Relaxed crystal structures

PSeBr (P21/c), relaxed in r2SCAN+rVV10:
{"group": "P2_1/c", "cell": {"a": 8.525, "b": 4.321, "c": 12.028, "beta": 131.69}, "sites": [["P", "4e", 0.2153, 0.3132, 0.3682], ["Se", "4e", 0.0883, 0.543, 0.6856], ["Br", "4e", 0.3436, 0.0349, 0.5769]]}

CoPSe (Pbca), relaxed in r2SCAN+rVV10:
{"group": "Pbca", "cell": {"a": 5.56, "b": 5.602, "c": 11.214}, "sites": [["Co", "8c", 0.9869, 0.1716, 0.3647], ["P", "8c", 0.1207, 0.0479, 0.1861], ["Se", "8c", 0.8759, 0.2938, 0.0716]]}

Pt2SiP2Se (Pca21), relaxed in r2SCAN+rVV10:
{"group": "Pca2_1", "cell": {"a": 5.828, "b": 11.731, "c": 5.8}, "sites": [["Pt", "4a", -0.0121, 0.137, 0.5], ["Pt", "4a", 0.0041, 0.3762, -0.0109], ["Se", "4a", 0.3905, 0.0688, 0.398], ["Si", "4a", 0.6175, 0.1931, 0.6196], ["P", "4a", 0.1056, 0.3242, 0.6005], ["P", "4a", 0.8848, 0.4297, 0.3776]]}

NiPtSiP2Se (Pca21), relaxed in r2SCAN+rVV10:
{"group": "Pca2_1", "cell": {"a": 5.709, "b": 11.406, "c": 5.688}, "sites": [["Ni", "4a", 0.9938, 0.1289, 0.5], ["Pt", "4a", 0.0019, 0.3726, 0.9886], ["Se", "4a", 0.3836, 0.0656, 0.3877], ["Si", "4a", 0.6271, 0.1851, 0.6227], ["P", "4a", 0.104, 0.315, 0.5971], ["P", "4a", 0.8867, 0.4284, 0.3768]]}

LiSc2PSe2 (P-3m1), relaxed in r2SCAN+rVV10:
{"group": "P-3m1", "cell": {"a": 3.804, "c": 9.442}, "sites": [["P", "1a", 0, 0, 0], ["Sc", "2d", "1/3", "2/3", 0.1625], ["Se", "2d", "1/3", "2/3", 0.6732], ["Li", "1b", 0, 0, 0.5]]}

Ca2HfP2Se (P-3m1), relaxed in rev-vdW-DF2:
{"group": "P-3m1", "cell": {"a": 3.905, "c": 10.016}, "sites": [["Se", "1a", 0, 0, 0], ["Ca", "2d", "1/3", "2/3", 0.1776], ["P", "2d", "1/3", "2/3", 0.6431], ["Hf", "1b", 0, 0, 0.5]]}

Ca3HfP2Se2 (R-3m), relaxed in r2SCAN+rVV10:
{"group": "R-3m", "cell": {"a": 3.971, "c": 40.441}, "sites": [["Hf", "3a", 0, 0, 0], ["Se", "6c", 0, 0, 0.123], ["Ca", "6c", 0, 0, 0.2539], ["P", "6c", 0, 0, 0.3682], ["Ca", "3b", 0, 0, 0.5]]}

Ca4HfP2Se3 (R-3m), relaxed in r2SCAN+rVV10:
{"group": "R-3m", "cell": {"a": 4.008, "c": 50.726}, "sites": [["Hf", "3a", 0, 0, 0], ["Se", "6c", 0, 0, 0.0974], ["Ca", "6c", 0, 0, 0.2013], ["P", "6c", 0, 0, 0.3058], ["Ca", "6c", 0, 0, 0.3963], ["Se", "3b", 0, 0, 0.5]]}

Ca3HfP2Se2 (R-3m), relaxed in r2SCAN+rVV10:
{"group": "R-3m", "cell": {"a": 3.972, "c": 80.82}, "sites": [["Ca", "3a", 0, 0, 0], ["P", "6c", 0, 0, 0.057], ["Ca", "6c", 0, 0, 0.123], ["Se", "6c", 0, 0, 0.1885], ["Ca", "6c", 0, 0, 0.254], ["P", "6c", 0, 0, 0.3112], ["Hf", "6c", 0, 0, 0.3729], ["Se", "6c", 0, 0, 0.4344], ["Ca", "3b", 0, 0, 0.5]]}

Ca3HfP2Se2 (Cmmm), relaxed in r2SCAN+rVV10:
{"group": "Cmmm", "cell": {"a": 11.486, "b": 8.134, "c": 3.955}, "sites": [["Hf", "2a", 0, 0, 0], ["Ca", "2b", 0.5, 0, 0], ["Ca", "4f", 0.25, 0.25, 0.5], ["Se", "4g", 0.2408, 0, 0], ["P", "4j", 0, 0.2244, 0.5]]}
